Relaxed point defects in CsCdP (P63/mmc)

Each is one defect in a periodic cell, named by the atoms that it adds and removes. Nearby atoms may have rearranged, and its site needn't be the most stable one. Unless it was free, the lattice is the bulk crystal's, which may come from another functional.

P in place of one Cs atom (Cd18Cs17P19, charge -4), relaxed in r2SCAN+rVV10:
54
Lattice="0 0 11.3877 13.2293 0 0 6.6147 11.4569 0" pbc="T T T"
Cs 11.191 3.542 0.006
Cs 2.056 3.556 0.008
Cs 10.532 11.448 0.014
Cs 15.914 11.45 0.009
Cs 4.591 7.687 0.076
Cs 8.619 7.676 0.058
Cs 13.226 7.66 0.072
Cd 6.606 10.142 1.926
P 10.979 6.325 2.708
P 15.465 6.326 2.715
Cd 6.604 1.174 2.819
P 4.397 2.477 2.842
P 8.808 2.485 2.809
Cd 4.499 5.013 2.765
Cd 8.717 5.019 2.75
P 6.609 6.362 2.799
Cd 10.979 8.894 2.812
Cd 15.447 8.901 2.816
Cd 13.225 5.127 2.862
Cd 2.17 1.255 3
Cd 11.038 1.272 2.998
P 13.212 10.107 2.953
P 13.224 2.605 3.171
P 8.836 10.185 3.218
P 17.584 10.208 3.202
Cs 8.844 7.536 5.544
Cs 4.406 7.557 5.502
Cs 6.611 3.73 5.671
Cs 10.959 3.972 5.718
Cs 15.484 3.983 5.727
Cs 6.604 11.38 5.678
Cs 13.22 7.656 5.796
Cs 10.978 11.251 5.879
Cs 15.455 11.257 5.867
P 6.613 8.706 7.736
P 2.206 1.323 8.137
P 11.01 1.316 8.13
P 6.613 1.241 8.533
Cd 4.387 2.516 8.522
Cd 8.839 2.52 8.526
Cd 13.221 2.518 8.483
Cd 6.611 6.322 8.486
P 13.23 5.136 8.618
P 4.4 5.063 8.698
P 8.826 5.062 8.719
Cd 10.995 6.442 8.689
Cd 15.465 6.446 8.674
P 15.553 8.986 8.749
P 10.904 8.982 8.76
Cd 13.224 10.122 8.761
Cd 18.077 10.241 8.875
Cd 8.331 10.267 8.888
P 6.585 10.826 10.897
Cs 6.605 3.684 11.337

P in place of one Cs atom (Cd18Cs17P19, charge +1, atomic moments summing to 0.5 μB), relaxed in r2SCAN+rVV10:
54
Lattice="0 0 11.3877 13.2293 0 0 6.6147 11.4569 0" pbc="T T T"
P 18.965 10.89 1.333
P 13.095 1.398 1.914
Cd 2.308 1.023 2.726
P 13.299 10.155 2.702
Cd 6.519 1.213 2.8
P 4.338 2.504 2.795
Cd 4.478 5.014 2.773
Cd 8.719 5.099 2.792
Cd 13.268 5.747 2.817
P 10.942 6.31 2.75
P 6.582 6.394 2.842
P 15.582 6.395 2.835
Cd 15.481 8.93 2.751
P 8.651 2.595 2.859
Cd 11.166 8.841 2.856
Cd 6.849 8.898 2.852
Cd 10.802 1.458 2.99
P 17.689 10.263 3.06
P 9.025 10.045 3.284
Cs 0.069 0.034 5.686
Cs 6.599 3.819 5.735
Cs 15.425 3.866 5.678
Cs 4.424 7.649 5.727
Cs 4.524 0.008 5.774
Cs 11.021 3.987 5.755
Cs 8.894 7.542 5.792
Cs 15.341 11.42 5.757
Cs 13.26 7.771 5.881
P 11.023 1.335 8.179
P 2.238 1.326 8.315
P 6.645 8.918 8.31
Cd 13.238 2.519 8.513
Cd 4.416 2.586 8.519
Cd 8.848 2.587 8.517
P 4.428 5.127 8.525
P 13.256 5.119 8.537
Cd 6.64 6.391 8.525
Cd 8.779 10.255 8.508
Cd 17.752 10.279 8.522
P 6.639 1.327 8.573
Cd 11.043 6.413 8.62
Cd 15.47 6.41 8.582
P 11.035 8.971 8.578
P 15.501 8.979 8.577
Cd 13.269 10.248 8.619
P 8.844 5.124 8.663
Cs 13.267 7.726 11.226
Cs 4.284 -0.001 11.282
Cs 9.025 0.091 11.298
Cs 11.108 3.722 11.326
Cs 15.324 3.702 11.341
Cs 6.596 3.815 11.301
Cs 4.553 7.783 11.297
Cs 8.733 7.851 11.321

P in place of one Cs atom (Cd18Cs17P19, charge -1, atomic moments summing to 0.5 μB), relaxed in r2SCAN+rVV10:
54
Lattice="0 0 11.3877 13.2293 0 0 6.6147 11.4569 0" pbc="T T T"
Cs 11.097 3.675 0.019
Cs 15.349 3.675 0.021
Cs 6.608 3.796 0.031
Cs 4.178 0.011 0.052
Cs 9.036 0.007 0.059
Cs 8.819 7.639 0.067
Cs 17.607 7.644 0.074
Cs 13.225 7.671 0.07
Cd 6.606 1.266 2.825
P 4.38 2.53 2.847
P 8.831 2.532 2.835
Cd 4.411 5.082 2.829
Cd 8.803 5.084 2.826
P 11.015 6.366 2.817
P 15.429 6.366 2.842
Cd 6.607 8.988 2.821
Cd 2.14 1.238 2.897
Cd 11.073 1.239 2.89
Cd 13.222 5.103 2.865
P 6.607 6.386 2.868
Cd 11.017 8.913 2.877
Cd 15.426 8.914 2.889
P 13.221 10.184 2.857
P 13.221 2.573 3.002
P 8.833 10.17 3.073
P 17.61 10.172 3.085
Cs 13.221 0.011 5.713
Cs 6.603 3.771 5.653
Cs 10.999 3.917 5.691
Cs 15.429 3.93 5.692
Cs 8.864 7.612 5.697
Cs 17.593 7.607 5.697
Cs 13.219 7.674 5.747
Cs 11.055 11.431 5.733
Cs 15.399 11.448 5.733
P 2.227 1.383 8.211
P 6.621 8.907 8.181
P 10.997 1.381 8.254
Cd 13.228 2.548 8.536
Cd 4.416 2.58 8.547
P 6.611 1.313 8.621
Cd 8.801 2.584 8.552
P 4.379 5.128 8.616
P 8.83 5.131 8.609
P 13.221 5.125 8.639
Cd 6.601 6.275 8.556
Cd 11.034 6.418 8.624
Cd 15.407 6.418 8.621
P 11.012 8.957 8.64
P 15.438 8.956 8.619
Cd 13.225 10.226 8.656
Cd 8.849 10.336 8.656
Cd 17.6 10.329 8.659
P 6.609 9.943 10.132

P in place of one Cs atom (Cd18Cs17P19, charge -3, atomic moments summing to 0.4 μB), relaxed in r2SCAN+rVV10:
54
Lattice="0 0 11.3877 13.2293 0 0 6.6147 11.4569 0" pbc="T T T"
Cs 10.7 11.45 0.032
Cs 15.741 11.45 0.036
Cs 13.223 7.658 0.065
Cd 6.611 9.307 2.191
P 6.605 6.497 2.737
Cd 6.605 1.262 2.824
P 4.397 2.564 2.848
P 8.81 2.569 2.832
Cd 4.469 5.122 2.787
Cd 8.741 5.126 2.781
P 11.009 6.374 2.804
P 15.432 6.375 2.815
Cd 11 8.937 2.845
Cd 2.169 1.258 2.919
Cd 11.04 1.265 2.915
Cd 13.221 5.116 2.862
Cd 15.44 8.942 2.855
P 13.219 10.184 2.865
P 13.221 2.586 3.022
P 17.593 10.213 3.149
P 8.847 10.203 3.157
Cs 8.823 7.636 5.596
Cs 17.63 7.648 5.585
Cs 6.604 3.785 5.673
Cs 10.977 3.906 5.697
Cs 15.454 3.912 5.7
Cs 13.222 7.691 5.742
Cs 6.606 11.386 5.688
Cs 10.979 11.341 5.846
Cs 15.467 11.348 5.839
P 6.612 8.762 7.94
P 2.193 1.318 8.272
P 11.025 1.318 8.28
Cd 4.389 2.528 8.538
Cd 8.828 2.527 8.545
Cd 13.224 2.549 8.503
Cd 6.611 6.311 8.493
P 6.61 1.26 8.592
P 4.389 5.074 8.571
P 8.833 5.07 8.582
P 13.227 5.145 8.581
Cd 11.014 6.444 8.601
Cd 15.439 6.448 8.598
P 10.925 8.987 8.687
P 15.53 8.992 8.683
Cd 13.227 10.135 8.703
Cd 8.46 10.263 8.92
Cd 17.986 10.262 8.928
P 6.602 10.241 10.977
Cs 6.603 3.776 11.348
Cs 11.123 3.645 11.383
Cs 15.328 3.65 11.386
Cs 4.378 7.563 11.376
Cs 8.831 7.556 11.365

P in place of one Cd atom (Cd17Cs18P19, charge +3), relaxed in r2SCAN+rVV10:
54
Lattice="0 0 11.3877 13.2293 0 0 6.6147 11.4569 0" pbc="T T T"
Cs 4.409 0.003 0.067
Cs 2.22 3.833 0.103
Cs 6.617 3.847 0.086
Cs 11.019 3.829 0.101
Cs 4.437 7.622 0.079
Cs 8.803 7.628 0.078
Cs 13.218 7.638 0.068
Cs 6.619 11.455 0.091
Cs 15.436 11.454 0.06
Cd 6.613 1.273 2.845
Cd 11.022 1.266 2.842
P 8.818 2.538 2.847
P 13.226 2.537 2.849
Cd 4.409 5.087 2.843
Cd 8.817 5.088 2.846
P 6.613 6.357 2.85
P 15.428 6.357 2.845
Cd 6.613 8.903 2.846
Cd 11.012 8.9 2.848
Cd 15.441 8.899 2.843
P 8.816 10.181 2.839
P 13.226 10.175 2.845
P 17.636 10.18 2.837
Cd 2.202 1.267 2.85
P 4.407 2.537 2.851
Cd 13.226 5.084 2.85
P 11.025 6.357 2.856
Cs 2.211 3.829 5.592
Cs 6.616 3.847 5.616
Cs 11.01 3.829 5.596
Cs 4.428 7.63 5.612
Cs 8.797 7.636 5.618
Cs 13.235 7.642 5.626
Cs 19.837 11.45 5.595
Cs 11.016 11.453 5.629
Cs 15.439 11.452 5.626
P 6.613 1.238 8.534
P 1.885 1.478 8.534
P 11.365 1.475 8.542
Cd 4.47 2.627 8.537
Cd 8.76 2.62 8.542
P 13.234 2.564 8.54
P 13.236 4.736 8.541
P 4.441 5.106 8.546
P 8.799 5.099 8.546
Cd 6.623 6.385 8.54
Cd 10.929 6.371 8.54
Cd 15.534 6.368 8.541
P 6.618 8.91 8.536
P 11.04 8.92 8.539
P 15.405 8.914 8.545
Cd 8.781 10.125 8.54
Cd 17.671 10.093 8.54
Cd 13.223 10.177 8.54

P in place of one Cd atom (Cd17Cs18P19, charge +2, atomic moments summing to 0.4 μB), loosely relaxed in r2SCAN+rVV10:
54
Lattice="0 0 11.3877 13.2293 0 0 6.6147 11.4569 0" pbc="T T T"
Cs 8.833 0.006 0.047
Cs 4.401 0.005 0.051
Cs 13.233 0.033 0.072
Cs 6.617 3.839 0.057
Cs 11.054 3.809 0.069
Cs 15.409 3.809 0.064
Cs 4.424 7.635 0.059
Cs 8.804 7.633 0.057
Cs 13.229 7.626 0.055
Cd 2.201 1.254 2.842
Cd 11.017 1.253 2.847
P 4.405 2.527 2.842
P 8.812 2.527 2.848
P 13.222 2.526 2.846
Cd 4.405 5.073 2.847
Cd 8.814 5.073 2.841
Cd 13.224 5.07 2.845
P 6.608 6.349 2.845
P 11.021 6.349 2.841
P 15.425 6.348 2.849
Cd 6.609 8.891 2.847
Cd 6.609 1.255 2.85
Cd 11.015 8.89 2.852
Cd 15.432 8.888 2.852
P 8.814 10.17 2.853
P 13.223 10.164 2.858
P 17.631 10.169 2.855
Cs 8.836 0.008 5.648
Cs 13.231 0.029 5.616
Cs 6.616 3.838 5.636
Cs 11.04 3.815 5.613
Cs 15.42 3.809 5.611
Cs 4.425 7.634 5.641
Cs 8.807 7.633 5.639
Cs 4.387 0.008 5.651
Cs 13.229 7.608 5.651
P 13.236 2.569 8.309
P 6.619 1.27 8.537
Cd 4.422 2.615 8.538
Cd 8.822 2.611 8.54
P 4.432 5.109 8.538
P 8.811 5.106 8.527
Cd 6.621 6.393 8.536
Cd 10.974 6.362 8.548
Cd 15.496 6.364 8.544
P 6.613 8.925 8.54
P 15.428 8.929 8.54
Cd 8.774 10.18 8.546
Cd 13.23 10.193 8.54
Cd 17.685 10.189 8.542
P 1.929 1.453 8.592
P 11.315 1.455 8.643
P 13.238 4.786 8.589
P 11.035 8.928 8.554

Cs in place of one P atom (Cd18Cs19P17, charge +2), relaxed in r2SCAN+rVV10:
54
Lattice="0 0 11.3877 13.2293 0 0 6.6147 11.4569 0" pbc="T T T"
Cs 2.301 3.885 0.001
Cs 13.222 7.593 0.007
Cs 13.196 1.585 2.397
P 15.351 6.483 2.697
Cd 6.623 1.354 2.842
P 8.663 2.856 2.757
Cd 4.357 5.421 2.829
Cd 8.889 5.428 2.831
P 6.62 6.528 2.768
P 11.118 6.5 2.754
Cd 11.054 8.994 2.833
Cd 15.384 8.972 2.836
P 8.83 10.249 2.813
Cd 3.144 1 2.898
Cd 10.047 0.965 2.919
P 4.587 2.856 2.939
Cd 6.609 9.018 2.855
P 13.227 10.313 2.888
Cd 13.233 4.987 3.009
P 17.605 10.221 2.974
Cs 13.234 7.524 5.65
Cs 2.312 3.839 5.741
Cs 10.908 3.816 5.73
Cs 6.654 3.95 5.714
Cs 8.883 7.638 5.681
Cs 17.579 7.619 5.691
Cs 13.233 0.018 5.851
Cs 11.165 11.432 5.87
Cs 15.291 11.405 5.896
P 6.621 8.897 8.287
Cd 8.876 10.146 8.447
Cd 17.591 10.144 8.44
Cd 11.045 6.334 8.524
Cd 15.421 6.334 8.528
Cd 6.62 6.369 8.517
P 11.047 8.868 8.463
P 15.419 8.868 8.487
Cd 13.23 10.129 8.532
P 2.219 1.255 8.632
P 6.62 1.267 8.577
P 11.023 1.253 8.621
Cd 13.235 2.547 8.597
Cd 4.429 2.567 8.563
Cd 8.812 2.566 8.578
P 4.416 5.107 8.563
P 8.824 5.106 8.59
P 13.233 5.065 8.572
Cs 6.614 11.024 10.957
Cs 11.127 11.356 11.213
Cs 15.33 11.363 11.218
Cs 8.849 7.701 11.299
Cs 17.611 7.708 11.3
Cs 6.591 3.927 11.36
Cs 10.951 3.9 11.379

Cs in place of one P atom (Cd18Cs19P17, charge +4), relaxed in r2SCAN+rVV10:
54
Lattice="0 0 11.3877 13.2293 0 0 6.6147 11.4569 0" pbc="T T T"
P 4.519 2.66 2.636
P 8.704 2.657 2.747
Cd 6.606 1.228 2.82
Cs 13.195 2.404 2.785
Cd 8.753 5.151 2.849
P 6.627 6.407 2.823
P 10.912 6.391 2.775
P 15.568 6.387 2.826
Cd 6.62 8.882 2.847
Cd 11.073 8.924 2.849
Cd 15.387 8.917 2.847
P 17.656 10.07 2.844
Cd 3.039 0.835 2.855
Cd 10.166 0.809 2.852
Cd 4.504 5.148 2.852
Cd 13.241 5.95 2.85
P 8.806 10.08 2.885
P 13.232 10.186 2.904
Cs 6.608 3.8 5.749
Cs 2.326 3.873 5.826
Cs 10.903 3.882 5.833
Cs 8.825 7.631 5.76
Cs 17.639 7.644 5.762
Cs 13.232 7.731 5.888
Cs 6.613 11.301 5.881
Cs 11.114 11.398 5.908
Cs 15.344 11.394 5.91
P 2.206 1.278 8.538
P 6.617 1.286 8.531
P 11.031 1.279 8.543
Cd 4.421 2.554 8.531
Cd 8.811 2.552 8.524
Cd 13.233 2.556 8.534
P 4.414 5.1 8.486
P 8.82 5.1 8.492
P 13.232 5.098 8.503
Cd 6.616 6.372 8.504
Cd 11.022 6.381 8.516
Cd 15.442 6.38 8.514
P 6.618 8.913 8.519
P 11.027 8.913 8.53
P 15.437 8.912 8.538
Cd 8.835 10.177 8.527
Cd 13.231 10.19 8.534
Cd 17.629 10.177 8.532
Cs 2.329 3.916 11.205
Cs 10.889 3.905 11.197
Cs 13.226 7.726 11.178
Cs 6.618 11.276 11.176
Cs 11.115 11.395 11.17
Cs 15.332 11.398 11.164
Cs 6.633 3.862 11.263
Cs 4.418 7.629 11.289
Cs 8.813 7.642 11.287

Cs in place of one P atom (Cd18Cs19P17, charge -2), relaxed in r2SCAN+rVV10:
54
Lattice="0 0 11.3877 13.2293 0 0 6.6147 11.4569 0" pbc="T T T"
Cs 17.635 7.726 0.022
Cs 8.828 7.772 0.034
Cs 6.611 3.729 0.103
Cs 13.236 7.69 0.066
Cd 2.809 1.083 2.001
Cd 10.485 1.221 2.017
P 6.607 6.443 2.646
P 11.02 6.546 2.675
P 15.418 6.525 2.654
P 13.222 10.298 2.741
Cd 4.37 5.198 2.81
Cd 8.844 5.21 2.819
Cd 6.606 1.402 2.944
Cd 6.602 8.976 2.904
Cd 10.935 9.078 2.859
Cd 15.521 9.057 2.858
Cd 13.205 5.145 3.033
P 17.674 10.313 3.23
P 4.424 2.692 3.254
P 8.774 2.705 3.281
P 8.753 10.29 3.299
Cs 13.297 1.711 3.514
Cs 8.829 0.097 5.643
Cs 13.243 7.612 5.556
Cs 4.4 0.1 5.664
Cs 2.286 3.885 5.735
Cs 4.429 7.51 5.682
Cs 8.859 7.513 5.687
Cs 10.931 3.875 5.751
Cs 6.606 4.031 5.775
Cs 6.548 11 6.049
Cd 13.245 10.159 8.342
P 2.201 1.245 8.435
P 11.041 8.884 8.355
P 15.428 8.866 8.361
P 11.019 1.241 8.46
P 6.623 1.282 8.462
Cd 4.397 2.538 8.546
Cd 13.223 2.513 8.473
P 13.232 5.072 8.482
Cd 8.845 10.146 8.543
Cd 8.832 2.543 8.565
Cd 15.422 6.342 8.557
Cd 11.05 6.364 8.558
Cd 17.601 10.135 8.566
P 4.409 5.08 8.673
P 8.835 5.089 8.711
Cd 6.623 6.325 8.651
P 6.614 8.851 8.679
Cs 11.322 11.228 11.088
Cs 15.22 11.23 11.155
Cs 6.606 11.354 11.33
Cs 15.359 3.935 11.384
Cs 11.107 4.021 11.37

Cs in place of one P atom (Cd18Cs19P17, charge +3, atomic moments summing to 0.3 μB), loosely relaxed in r2SCAN+rVV10:
54
Lattice="0 0 11.3877 13.2293 0 0 6.6147 11.4569 0" pbc="T T T"
P 8.671 2.786 2.65
Cs 13.216 1.789 2.697
P 15.443 6.461 2.674
P 8.818 10.197 2.721
Cd 3.162 0.923 2.834
Cd 6.619 1.312 2.842
Cd 4.414 5.313 2.822
Cd 8.826 5.32 2.834
P 6.619 6.488 2.778
P 11.023 6.476 2.787
Cd 6.613 8.978 2.835
Cd 11.06 8.983 2.824
Cd 15.385 8.964 2.838
Cd 10.056 0.9 2.872
Cd 13.233 5.357 2.9
P 13.229 10.269 2.876
P 17.627 10.177 2.973
P 4.575 2.79 3.08
Cs 10.929 3.857 5.736
Cs 13.232 7.625 5.732
Cs 17.608 7.619 5.72
Cs 8.847 7.66 5.713
Cs 2.267 3.874 5.753
Cs 6.683 3.895 5.751
Cs 6.633 11.337 5.91
Cs 11.134 11.422 5.88
Cs 15.318 11.398 5.898
P 6.618 8.899 8.439
P 11.025 1.262 8.546
Cd 4.422 2.559 8.532
P 4.412 5.1 8.518
P 8.824 5.101 8.542
P 13.231 5.08 8.54
Cd 6.618 6.361 8.516
Cd 11.034 6.354 8.521
Cd 15.429 6.351 8.523
P 11.039 8.886 8.49
P 15.424 8.883 8.507
Cd 8.857 10.154 8.497
Cd 13.231 10.155 8.529
Cd 17.605 10.15 8.486
P 2.211 1.263 8.585
P 6.62 1.277 8.557
Cd 8.816 2.56 8.55
Cd 13.231 2.552 8.561
Cs 6.593 11.194 11.087
Cs 11.132 11.364 11.178
Cs 15.329 11.382 11.188
Cs 2.314 3.874 11.324
Cs 6.565 3.884 11.323
Cs 10.946 3.898 11.311
Cs 8.83 7.656 11.298
Cs 13.219 7.656 11.312
Cs 17.636 7.68 11.301

Cs in place of one P atom (Cd18Cs19P17, charge -1, atomic moments summing to 0.4 μB), relaxed in r2SCAN+rVV10:
54
Lattice="0 0 11.3877 13.2293 0 0 6.6147 11.4569 0" pbc="T T T"
Cs 8.834 7.73 0.015
Cs 13.235 7.667 0.038
Cs 17.623 7.709 0.009
Cs 6.594 3.779 0.084
Cd 2.867 1.099 2.135
Cd 10.436 1.148 2.175
P 6.609 6.459 2.736
P 11.036 6.533 2.68
P 15.411 6.517 2.664
P 13.223 10.285 2.722
Cd 4.368 5.24 2.816
Cd 8.854 5.248 2.814
Cd 15.495 9.041 2.84
Cd 10.956 9.055 2.833
Cd 6.615 1.364 2.915
Cd 6.611 8.991 2.85
Cd 13.212 5.119 3.002
P 4.478 2.713 3.203
P 8.748 2.719 3.18
P 8.773 10.3 3.203
P 17.668 10.298 3.187
Cs 13.292 1.702 3.542
Cs 13.234 7.595 5.563
Cs 4.417 0.077 5.671
Cs 8.803 0.078 5.665
Cs 2.312 3.896 5.741
Cs 10.919 3.862 5.742
Cs 4.42 7.549 5.688
Cs 8.856 7.553 5.685
Cs 6.616 4.015 5.764
Cs 6.564 10.966 6.073
P 2.202 1.247 8.447
P 11.043 8.882 8.378
P 15.423 8.873 8.376
Cd 13.239 10.16 8.372
P 11.014 1.241 8.477
P 6.618 1.285 8.464
Cd 4.399 2.546 8.55
Cd 13.222 2.516 8.475
Cd 8.822 2.551 8.549
P 13.23 5.067 8.48
Cd 11.046 6.357 8.548
Cd 6.619 6.338 8.635
Cd 15.416 6.347 8.55
Cd 8.854 10.143 8.552
Cd 17.597 10.134 8.578
P 4.405 5.089 8.653
P 8.83 5.095 8.677
P 6.615 8.864 8.72
Cs 11.284 11.258 11.106
Cs 15.236 11.287 11.15
Cs 6.634 11.404 11.33
Cs 15.369 3.928 11.377
Cs 11.064 3.957 11.372

Cs in place of one Cd atom (Cd17Cs19P18, charge -1), loosely relaxed in r2SCAN+rVV10:
54
Lattice="0 0 11.3877 13.2293 0 0 6.6147 11.4569 0" pbc="T T T"
Cs 2.482 4.01 0.031
Cs 10.684 4.116 0.168
Cs 6.639 10.987 0.216
P 13.213 2.531 2.368
P 13.226 10.175 2.561
Cd 2.185 1.278 2.8
Cd 6.605 1.264 2.759
Cd 11.019 1.271 2.83
P 4.402 2.535 2.839
P 8.804 2.548 2.836
Cd 13.234 5.062 2.807
Cd 11.032 8.908 2.786
Cd 15.426 8.898 2.775
P 11.025 6.366 2.941
P 15.427 6.356 2.907
P 8.82 10.164 2.896
P 17.634 10.161 2.886
Cd 4.4 5.077 2.961
Cd 8.797 5.102 2.993
P 6.599 6.341 3.026
Cd 6.611 8.857 2.996
Cs 15.149 11.306 5.578
Cs 11.184 11.38 5.642
Cs 0.068 0.025 5.673
Cs 11.132 3.857 5.709
Cs 13.242 7.778 5.67
Cs 6.627 3.734 5.756
Cs 15.311 3.774 5.768
Cs 8.884 7.691 5.774
Cs 17.576 7.687 5.76
P 10.835 1.165 7.724
P 2.36 1.227 8.068
P 13.258 5.251 8.229
Cd 4.445 2.523 8.494
Cd 8.858 2.507 8.458
P 4.428 5.115 8.498
Cd 6.638 6.388 8.526
Cd 11.08 6.412 8.517
Cd 15.428 6.427 8.507
Cd 8.869 10.239 8.511
Cd 17.615 10.243 8.46
P 8.853 5.102 8.565
P 6.629 8.955 8.622
Cd 13.246 10.211 8.641
P 11.035 8.937 8.686
P 6.647 1.302 8.792
P 15.46 8.947 8.752
Cs 13.069 2.398 9.677
Cs 4.329 0.042 11.334
Cs 8.934 0.059 11.341
Cs 13.229 7.561 11.347
Cs 6.617 3.856 11.352
Cs 4.426 7.619 11.354
Cs 8.828 7.644 11.355

Cd in place of one P atom (Cd19Cs18P17, charge +1, atomic moments summing to 0.7 μB), relaxed in r2SCAN+rVV10:
54
Lattice="0 0 11.3877 13.2293 0 0 6.6147 11.4569 0" pbc="T T T"
Cd 2.426 1.159 2.729
Cd 6.614 1.216 2.835
Cd 10.811 1.159 2.757
Cd 13.23 2.547 2.84
P 4.471 2.553 2.83
P 8.753 2.55 2.83
Cd 4.442 5.076 2.83
Cd 8.782 5.072 2.828
P 6.613 6.356 2.834
P 10.965 6.363 2.75
P 15.489 6.371 2.78
Cd 6.611 8.876 2.848
Cd 11.03 8.913 2.84
Cd 15.42 8.918 2.839
P 13.221 10.148 2.835
P 8.805 10.131 2.937
P 17.644 10.124 2.902
Cd 13.232 5.391 2.996
Cs 4.422 0 5.718
Cs 6.616 3.808 5.712
Cs 4.414 7.625 5.712
Cs 8.814 7.613 5.715
Cs 15.428 11.452 5.72
Cs 19.836 11.452 5.725
Cs 2.313 3.846 5.75
Cs 10.916 3.848 5.756
Cs 13.23 7.689 5.785
P 2.208 1.284 8.522
P 6.62 1.285 8.531
P 11.031 1.284 8.527
Cd 4.415 2.556 8.531
Cd 8.823 2.555 8.534
Cd 13.234 2.562 8.531
P 4.42 5.102 8.542
P 13.235 5.106 8.547
Cd 6.619 6.375 8.531
Cd 11.027 6.379 8.542
Cd 15.442 6.379 8.535
P 6.619 8.919 8.489
P 11.027 8.923 8.528
P 15.442 8.923 8.526
Cd 8.823 10.197 8.507
Cd 13.234 10.202 8.535
Cd 17.644 10.196 8.513
P 8.821 5.102 8.567
Cs 10.988 3.844 11.324
Cs 2.249 3.867 11.32
Cs 4.418 7.635 11.344
Cs 8.802 7.639 11.343
Cs 13.23 7.661 11.332
Cs 6.614 11.339 11.303
Cs 11.052 11.437 11.295
Cs 15.41 11.442 11.306
Cs 6.617 3.802 11.353

Cd in place of one P atom (Cd19Cs18P17, charge +3), loosely relaxed in r2SCAN+rVV10:
54
Lattice="0 0 11.3877 13.2293 0 0 6.6147 11.4569 0" pbc="T T T"
Cd 2.657 1.006 2.846
Cd 10.571 1.002 2.84
Cd 6.616 1.238 2.85
P 8.771 2.609 2.84
Cd 13.243 2.604 2.847
Cd 8.789 5.123 2.839
Cd 13.231 5.613 2.846
P 6.616 6.345 2.847
P 10.943 6.405 2.835
Cd 6.618 8.829 2.848
Cd 11.061 8.962 2.846
Cd 15.401 8.964 2.841
P 17.683 10.09 2.803
P 13.229 10.19 2.843
P 4.463 2.608 2.876
Cd 4.444 5.125 2.852
P 15.515 6.406 2.858
P 8.781 10.089 2.868
Cs 6.622 3.812 5.743
Cs 2.267 3.852 5.782
Cs 10.958 3.858 5.789
Cs 4.416 7.635 5.756
Cs 8.816 7.615 5.764
Cs 13.234 7.704 5.816
Cs 6.606 11.366 5.791
Cs 11.083 11.426 5.828
Cs 15.384 11.422 5.821
P 2.205 1.277 8.536
P 6.619 1.282 8.541
P 11.031 1.276 8.54
Cd 4.417 2.547 8.521
Cd 13.233 2.551 8.546
P 4.412 5.092 8.513
P 13.233 5.096 8.542
Cd 6.617 6.364 8.541
Cd 15.437 6.374 8.522
P 6.617 8.913 8.536
P 11.025 8.914 8.538
P 15.439 8.915 8.539
Cd 8.824 10.183 8.53
Cd 13.231 10.189 8.539
Cd 17.64 10.182 8.536
Cd 8.819 2.549 8.555
P 8.823 5.093 8.569
Cd 11.028 6.374 8.551
Cs 6.609 3.811 11.344
Cs 10.965 3.847 11.3
Cs 2.273 3.854 11.3
Cs 4.415 7.613 11.324
Cs 8.812 7.63 11.326
Cs 13.227 7.704 11.271
Cs 6.625 11.373 11.293
Cs 11.073 11.423 11.27
Cs 15.379 11.427 11.262

Cd in place of one P atom (Cd19Cs18P17, charge -1), relaxed in r2SCAN+rVV10:
54
Lattice="0 0 11.3877 13.2293 0 0 6.6147 11.4569 0" pbc="T T T"
Cs 6.623 3.822 0.017
Cs 11.029 3.834 0.008
Cs 13.231 7.639 0.029
Cs 8.775 7.675 0
Cs 6.611 11.327 0.015
Cs 15.441 11.433 0.009
P 11.003 6.369 2.614
P 15.455 6.372 2.61
Cd 2.34 1.232 2.67
Cd 10.898 1.222 2.742
Cd 6.615 1.239 2.847
P 4.485 2.545 2.814
P 8.744 2.541 2.835
Cd 13.229 2.539 2.834
Cd 4.411 5.088 2.809
Cd 8.817 5.083 2.818
P 6.615 6.363 2.851
Cd 6.613 8.905 2.912
Cd 11.014 8.887 2.853
Cd 15.439 8.884 2.859
P 13.223 10.148 2.883
P 8.839 10.149 3.056
P 17.612 10.135 3.05
Cd 13.239 5.249 3.199
Cs 13.226 0.098 5.646
Cs 4.426 0.034 5.659
Cs 8.804 0.025 5.666
Cs 2.352 3.804 5.701
Cs 6.613 3.824 5.666
Cs 10.886 3.798 5.702
Cs 4.389 7.58 5.688
Cs 8.837 7.586 5.693
Cs 13.218 7.666 5.737
P 6.619 8.922 8.446
P 2.21 1.281 8.54
Cd 13.234 2.556 8.543
P 13.232 5.1 8.532
Cd 6.619 6.376 8.539
P 11.026 8.922 8.529
P 15.44 8.922 8.519
Cd 8.822 10.198 8.496
Cd 13.232 10.195 8.545
Cd 17.643 10.196 8.496
P 6.622 1.284 8.566
P 11.03 1.279 8.568
Cd 4.418 2.554 8.559
Cd 8.823 2.553 8.56
P 4.42 5.104 8.59
P 8.821 5.104 8.595
Cd 11.03 6.373 8.563
Cd 15.435 6.374 8.553
Cs 15.453 3.862 11.375
Cs 4.451 7.695 11.384
Cs 11.031 11.439 11.38
